Relaxed structures: F-43m GaN(110) on P63/mmc MoTe2(0001)

4 cells of GaN(110) on 5 of MoTe2(0001), with [1-10] along [1-100]; the film is strained by −1.4% and −3.4% in the plane and +1.2% along its normal. The learned potential PET-MAD placed the film on the substrate, for up to three pairs of terminations. DFT then relaxed up to 6 Å on each side of the interface, with the rest of the substrate held and the rest of the film rigid, and the same atoms of each slab alone.

The strained slab of F-43m GaN(110) alone (48 Ga and 48 N atoms), relaxed in r2SCAN+rVV10:
96
Lattice="0 6.1415 0 -8.8645 -3.0708 0 0 0 32" pbc="T T F"
N -8.401 -2.637 7.109
N -8.401 0.433 7.109
N -3.969 0.433 7.109
N -3.969 3.504 7.109
Ga -4.923 -1.102 7.351
Ga -4.923 1.969 7.351
Ga -0.491 1.969 7.351
Ga -0.491 5.04 7.351
Ga -7.339 0.434 8.723
Ga -2.907 0.434 8.723
Ga -7.339 3.504 8.723
Ga -2.907 3.504 8.723
N -6.213 -1.102 8.766
N -6.213 1.969 8.766
N -1.78 1.969 8.766
N -1.78 5.04 8.766
N -8.414 -2.637 10.368
Ga -5.124 -1.102 10.388
N -8.414 0.434 10.368
N -3.982 0.434 10.368
Ga -5.124 1.969 10.388
Ga -0.692 1.969 10.388
N -3.982 3.504 10.368
Ga -0.692 5.04 10.388
N -6.205 -1.101 11.981
Ga -7.347 0.434 11.974
Ga -2.915 0.434 11.974
N -6.205 1.97 11.981
N -1.773 1.969 11.981
Ga -7.347 3.505 11.974
Ga -2.915 3.505 11.974
N -1.773 5.04 11.981
N -8.42 -2.636 13.583
Ga -5.128 -1.101 13.583
N -8.42 0.434 13.583
N -3.988 0.434 13.583
Ga -5.128 1.97 13.583
Ga -0.696 1.97 13.583
N -3.988 3.505 13.583
Ga -0.696 5.04 13.583
N -6.204 -1.101 15.192
Ga -7.345 0.434 15.192
Ga -2.912 0.434 15.192
N -6.204 1.97 15.192
N -1.771 1.97 15.192
Ga -7.345 3.505 15.192
Ga -2.912 3.505 15.192
N -1.771 5.041 15.192
N -8.42 -2.636 16.801
Ga -5.128 -1.101 16.802
N -8.42 0.434 16.801
N -3.988 0.434 16.801
Ga -5.128 1.97 16.802
Ga -0.696 1.97 16.802
N -3.988 3.505 16.801
Ga -0.696 5.04 16.802
N -6.204 -1.101 18.411
Ga -7.345 0.434 18.411
Ga -2.912 0.434 18.411
N -6.204 1.97 18.411
N -1.771 1.97 18.411
Ga -7.345 3.505 18.411
Ga -2.912 3.505 18.411
N -1.771 5.041 18.411
N -8.42 -2.636 20.02
Ga -5.128 -1.101 20.02
N -8.42 0.434 20.02
N -3.988 0.434 20.02
Ga -5.128 1.97 20.02
Ga -0.696 1.97 20.02
N -3.988 3.505 20.02
Ga -0.696 5.04 20.02
N -6.195 -1.102 21.632
Ga -7.336 0.434 21.606
Ga -2.904 0.434 21.606
N -6.195 1.969 21.632
N -1.763 1.969 21.632
Ga -7.336 3.505 21.606
Ga -2.904 3.505 21.606
N -1.763 5.04 21.632
N -8.426 -2.638 23.227
N -8.426 0.433 23.227
N -3.994 0.433 23.227
N -3.994 3.504 23.227
Ga -5.119 -1.102 23.273
Ga -5.119 1.969 23.273
Ga -0.687 1.969 23.273
Ga -0.687 5.04 23.273
Ga -7.136 0.432 24.635
Ga -2.704 0.432 24.635
Ga -7.136 3.503 24.635
Ga -2.704 3.503 24.635
N -6.187 -1.104 24.883
N -6.187 1.967 24.883
N -1.755 1.967 24.883
N -1.755 5.038 24.883
